Relaxed structures from a DFT study of N on O's site next to a vacancy of O in HfZrO4 (Pc); polar orthorhombic phase, Hf and Zr in alternate (001) planes, at a 3-fold site of O

They can include metastable forms, forms that only their symmetry keeps from distorting, and reference structures, such as a clean host or a free molecule. Many lattices were held, and may come from another functional. Learned potentials proposed many of the starting structures, and made any amorphous part.

A supercell with the defect (16 Hf, 1 N, 62 O and 16 Zr atoms, charge +3), relaxed in HSE06:
95
Lattice="10.5309 0 -0.0159 -0.0154 5.0511 10.1562 5.2654 -10.1022 -0.008" pbc="T T T"
Hf 5.465 -8.875 0.027
Hf 10.704 -8.905 0.046
Hf 8.084 -6.24 0.031
Hf 13.33 -6.205 0.002
Hf 5.434 -3.866 -0.004
Hf 2.837 -1.175 0.039
O 11.95 -5.216 1.249
O 6.727 -0.218 1.242
O 9.347 0.154 1.222
O 6.694 -5.224 1.265
O 4.064 -4.879 1.255
O 9.328 -4.87 1.253
O 1.449 -0.168 1.287
O 4.096 0.168 1.298
O 11.255 -2.852 1.739
O 8.633 -2.21 1.723
O 5.956 -7.912 1.823
O 8.627 -7.247 1.805
O 13.863 -7.226 1.798
O 5.992 -2.852 1.757
O 3.378 -2.183 1.801
O 11.302 -7.938 1.867
Zr 7.842 1.089 2.378
Zr 5.098 -6.211 2.55
Zr 10.368 -6.243 2.515
Zr 7.746 -3.868 2.529
Zr 13.01 -3.846 2.492
Zr 10.396 -1.202 2.532
Zr 5.136 -1.191 2.574
Zr 2.467 1.178 2.567
O 11.801 -5.285 3.811
O 6.489 -5.236 3.834
O 9.14 -4.884 3.812
O 3.915 -4.768 3.795
O 1.205 -0.181 3.83
O 6.536 0.024 3.803
O 3.829 0.168 3.837
O 9.108 0.179 3.775
O 7.124 -7.873 4.347
O 9.889 -7.277 4.343
O 14.819 -7.304 4.34
O 12.419 -2.867 4.308
O 7.126 -2.801 4.306
O 9.776 -2.205 4.328
O 4.563 -2.153 4.388
Hf 13.318 -6.035 5.04
Hf 8.099 -6.231 5.075
Hf 5.466 -3.864 5.083
Hf 10.7 -3.853 5.075
Hf 2.769 -1.188 5.084
Hf 8.068 -1.153 5.059
Hf 5.346 1.096 5.111
Hf 10.674 1.193 5.052
N 7.245 2.228 5.875
O 14.592 -5.107 6.34
O 11.928 -0.15 6.334
O 9.287 0.2 6.327
O 6.763 -5.216 6.352
O 11.963 -5.203 6.383
O 9.332 -4.837 6.35
O 6.572 -0.331 6.359
O 4.016 0.173 6.367
O 11.111 2.227 6.825
O 6.058 2.261 6.766
O 5.906 -2.966 6.932
O 11.211 -2.855 6.863
O 3.311 -2.231 6.85
O 8.574 -2.141 6.859
O 3.376 2.851 6.859
Zr 7.755 -3.809 7.626
Zr 5.044 -1.24 7.627
Zr 10.365 -1.179 7.614
Zr 7.672 0.983 7.616
Zr 2.438 1.196 7.631
Zr 5.288 -6.16 7.721
Zr 10.313 -6.125 7.661
Zr 12.976 -3.846 7.685
O 6.528 -5.184 8.939
O 11.72 -5.206 8.911
O 9.111 -4.857 8.908
O 14.394 -4.895 8.868
O 6.435 -0.191 8.885
O 11.718 -0.155 8.886
O 9.085 0.136 8.886
O 3.803 0.184 8.889
O 9.708 2.781 9.24
O 7.122 2.209 9.286
O 7.155 -2.828 9.436
O 12.42 -2.85 9.449
O 4.496 -2.203 9.438
O 9.799 -2.207 9.431
O 1.829 2.273 9.373
O 4.503 2.841 9.387
Hf 10.67 1.174 10.132
Hf 8.055 3.818 10.102

A supercell with the defect (16 Hf, 1 N, 62 O and 16 Zr atoms, charge +3), relaxed in PBEsol:
95
Lattice="10.5309 0 -0.0159 -0.0154 5.0511 10.1562 5.2654 -10.1022 -0.008" pbc="T T T"
Hf 5.463 -8.884 0.014
Hf 10.705 -8.91 0.036
Hf 8.086 -6.236 0.02
Hf 13.332 -6.201 -0.009
Hf 2.84 -1.175 0.029
O 11.938 -5.23 1.25
O 6.71 -0.229 1.246
O 9.334 0.16 1.219
O 6.681 -5.237 1.267
O 4.052 -4.871 1.255
O 9.315 -4.86 1.255
O 1.433 -0.182 1.283
O 4.082 0.178 1.298
O 8.62 -2.198 1.737
O 5.944 -7.928 1.831
O 8.616 -7.236 1.812
O 13.851 -7.212 1.81
O 5.982 -2.864 1.764
O 11.244 -2.866 1.751
O 3.369 -2.173 1.811
O 11.289 -7.95 1.873
Zr 7.835 1.092 2.376
Zr 5.099 -6.21 2.54
Zr 10.368 -6.24 2.506
Zr 7.742 -3.872 2.522
Zr 13.008 -3.854 2.486
Zr 10.393 -1.197 2.521
Zr 5.135 -1.186 2.564
Zr 2.465 1.173 2.551
O 11.802 -5.287 3.806
O 6.497 -5.25 3.837
O 9.148 -4.871 3.813
O 3.926 -4.759 3.794
O 1.214 -0.194 3.83
O 6.547 0.013 3.806
O 3.835 0.179 3.833
O 9.117 0.195 3.775
O 12.431 -2.881 4.32
O 7.134 -2.813 4.316
O 9.784 -2.19 4.34
O 7.131 -7.885 4.352
O 9.892 -7.263 4.353
O 14.825 -7.298 4.351
O 4.572 -2.141 4.398
Hf 13.318 -6.033 5.032
Hf 8.068 -1.146 5.048
Hf 10.678 1.187 5.041
Hf 8.102 -6.229 5.063
Hf 5.465 -3.869 5.078
Hf 10.7 -3.858 5.062
Hf 2.773 -1.184 5.073
Hf 5.348 1.096 5.104
N 7.247 2.226 5.871
O 6.752 -5.225 6.35
O 14.575 -5.085 6.346
O 9.317 -4.822 6.35
O 11.92 -0.161 6.334
O 9.286 0.204 6.325
O 11.948 -5.221 6.384
O 6.566 -0.338 6.359
O 4.008 0.182 6.367
O 11.113 2.214 6.836
O 6.056 2.256 6.772
O 5.896 -2.977 6.944
O 11.205 -2.873 6.873
O 3.302 -2.218 6.858
O 8.564 -2.127 6.871
O 3.375 2.86 6.868
Zr 10.312 -6.116 7.65
Zr 7.754 -3.811 7.616
Zr 5.044 -1.237 7.619
Zr 10.37 -1.179 7.603
Zr 7.678 0.977 7.61
Zr 2.435 1.194 7.621
Zr 5.282 -6.159 7.712
Zr 12.98 -3.851 7.672
O 6.539 -5.2 8.938
O 11.733 -5.219 8.914
O 14.406 -4.884 8.872
O 9.121 -4.843 8.911
O 6.453 -0.209 8.889
O 11.735 -0.172 8.887
O 3.819 0.197 8.889
O 9.105 0.151 8.888
O 7.131 2.195 9.293
O 9.719 2.792 9.254
O 7.165 -2.845 9.447
O 4.506 -2.19 9.447
O 9.809 -2.193 9.439
O 1.839 2.254 9.387
O 4.513 2.852 9.393
O 12.433 -2.866 9.458
Hf 5.42 1.178 10.142
Hf 10.673 1.165 10.124
Hf 8.053 3.824 10.098

A supercell with the defect (16 Hf, 1 N, 62 O and 16 Zr atoms, charge +3), relaxed in RPBE:
95
Lattice="10.5309 0 -0.0159 -0.0154 5.0511 10.1562 5.2654 -10.1022 -0.008" pbc="T T T"
Hf 5.462 -8.892 0.002
Hf 10.708 -8.914 0.027
Hf 8.084 -6.236 0.011
Hf 13.328 -6.202 -0.016
Hf 2.842 -1.176 0.023
O 11.922 -5.241 1.237
O 4.037 -4.856 1.247
O 9.298 -4.845 1.245
O 6.695 -0.24 1.244
O 9.321 0.169 1.209
O 6.665 -5.25 1.257
O 1.418 -0.196 1.271
O 4.068 0.19 1.289
O 8.592 -7.219 1.837
O 13.821 -7.187 1.847
O 5.966 -2.875 1.782
O 11.228 -2.877 1.769
O 3.355 -2.157 1.833
O 8.606 -2.186 1.757
O 11.27 -7.965 1.897
O 5.921 -7.946 1.853
Zr 7.829 1.1 2.374
Zr 5.098 -6.21 2.531
Zr 10.364 -6.239 2.493
Zr 7.738 -3.876 2.514
Zr 13.006 -3.856 2.476
Zr 10.389 -1.195 2.513
Zr 2.462 1.169 2.541
Zr 5.135 -1.181 2.562
O 6.503 -5.267 3.826
O 11.805 -5.297 3.785
O 9.156 -4.855 3.801
O 3.934 -4.746 3.786
O 1.224 -0.21 3.818
O 6.558 0.006 3.802
O 3.844 0.193 3.822
O 9.121 0.213 3.768
O 12.451 -2.9 4.341
O 7.151 -2.832 4.335
O 7.149 -7.905 4.37
O 14.843 -7.287 4.363
O 9.911 -7.242 4.368
O 9.802 -2.171 4.36
O 4.594 -2.122 4.421
Hf 13.313 -6.042 5.013
Hf 8.067 -1.145 5.045
Hf 10.679 1.183 5.033
Hf 8.103 -6.23 5.05
Hf 5.463 -3.872 5.075
Hf 10.699 -3.86 5.052
Hf 2.775 -1.182 5.066
Hf 5.355 1.103 5.096
N 7.267 2.212 5.855
O 6.739 -5.238 6.336
O 14.554 -5.078 6.342
O 9.305 -4.814 6.338
O 11.915 -0.174 6.325
O 9.284 0.208 6.319
O 11.937 -5.235 6.368
O 6.562 -0.346 6.352
O 4.004 0.198 6.359
O 6.063 2.251 6.783
O 11.192 -2.893 6.897
O 3.288 -2.203 6.881
O 8.55 -2.118 6.896
O 11.096 2.198 6.853
O 3.366 2.87 6.881
O 5.876 -2.997 6.971
Zr 10.313 -6.115 7.635
Zr 7.752 -3.818 7.608
Zr 5.045 -1.234 7.616
Zr 10.374 -1.182 7.595
Zr 7.69 0.981 7.605
Zr 2.438 1.192 7.612
Zr 5.273 -6.161 7.694
Zr 12.983 -3.861 7.656
O 6.547 -5.224 8.922
O 11.748 -5.239 8.9
O 14.417 -4.87 8.863
O 9.134 -4.829 8.899
O 6.469 -0.224 8.879
O 11.749 -0.189 8.874
O 3.833 0.21 8.878
O 9.12 0.161 8.877
O 7.144 2.181 9.306
O 9.721 2.799 9.254
O 1.857 2.23 9.409
O 4.529 2.864 9.401
O 7.186 -2.87 9.467
O 12.458 -2.892 9.48
O 4.528 -2.166 9.476
O 9.831 -2.173 9.467
Hf 5.42 1.175 10.135
Hf 10.673 1.162 10.114
Hf 8.051 3.828 10.095

A supercell with the defect (16 Hf, 1 N, 62 O and 16 Zr atoms, charge +3), relaxed in r2SCAN:
95
Lattice="10.5309 0 -0.0159 -0.0154 5.0511 10.1562 5.2654 -10.1022 -0.008" pbc="T T T"
Hf 5.463 -8.885 0.015
Hf 10.705 -8.91 0.037
Hf 8.084 -6.235 0.021
Hf 13.33 -6.2 -0.007
Hf 2.838 -1.172 0.03
O 11.94 -5.227 1.242
O 9.317 -4.858 1.248
O 6.715 -0.226 1.243
O 9.337 0.163 1.216
O 6.683 -5.235 1.26
O 4.055 -4.868 1.25
O 1.437 -0.18 1.278
O 4.085 0.179 1.292
O 11.24 -2.866 1.749
O 8.618 -2.196 1.735
O 5.939 -7.929 1.833
O 8.61 -7.232 1.814
O 13.845 -7.206 1.813
O 5.978 -2.864 1.764
O 3.364 -2.169 1.812
O 11.285 -7.95 1.876
Zr 7.839 1.098 2.38
Zr 5.103 -6.211 2.542
Zr 10.369 -6.241 2.506
Zr 7.746 -3.868 2.523
Zr 13.011 -3.85 2.486
Zr 10.396 -1.199 2.524
Zr 5.138 -1.188 2.568
Zr 2.469 1.176 2.555
O 11.803 -5.29 3.804
O 6.497 -5.248 3.835
O 9.148 -4.87 3.812
O 3.925 -4.759 3.795
O 1.214 -0.193 3.829
O 6.545 0.015 3.807
O 3.835 0.178 3.833
O 9.117 0.193 3.775
O 12.427 -2.876 4.322
O 7.131 -2.807 4.32
O 9.782 -2.195 4.343
O 7.128 -7.881 4.357
O 9.89 -7.267 4.354
O 14.823 -7.302 4.352
O 4.569 -2.145 4.403
Hf 13.319 -6.033 5.031
Hf 10.676 1.186 5.043
Hf 8.1 -6.228 5.064
Hf 5.464 -3.869 5.08
Hf 10.699 -3.858 5.064
Hf 2.771 -1.184 5.075
Hf 8.067 -1.146 5.052
Hf 5.348 1.098 5.103
N 7.258 2.223 5.859
O 6.756 -5.225 6.345
O 14.58 -5.089 6.341
O 9.324 -4.828 6.344
O 11.925 -0.161 6.328
O 9.288 0.202 6.321
O 11.955 -5.216 6.377
O 6.571 -0.336 6.355
O 4.013 0.184 6.362
O 11.105 2.211 6.835
O 6.051 2.254 6.77
O 5.892 -2.98 6.946
O 11.202 -2.873 6.873
O 3.299 -2.215 6.861
O 8.563 -2.13 6.871
O 3.369 2.861 6.866
Zr 7.759 -3.811 7.619
Zr 5.049 -1.239 7.622
Zr 10.374 -1.182 7.606
Zr 7.683 0.986 7.613
Zr 2.441 1.195 7.623
Zr 5.285 -6.163 7.713
Zr 10.318 -6.122 7.65
Zr 12.984 -3.849 7.674
O 6.538 -5.2 8.936
O 11.734 -5.219 8.912
O 14.406 -4.882 8.871
O 9.123 -4.845 8.908
O 6.454 -0.203 8.886
O 11.734 -0.17 8.885
O 9.103 0.149 8.885
O 3.819 0.197 8.888
O 7.126 2.203 9.296
O 9.71 2.786 9.252
O 7.162 -2.84 9.45
O 9.807 -2.197 9.446
O 1.835 2.261 9.388
O 4.509 2.847 9.396
O 12.431 -2.861 9.462
O 4.505 -2.192 9.454
Hf 5.418 1.179 10.144
Hf 10.671 1.167 10.123
Hf 8.052 3.827 10.1
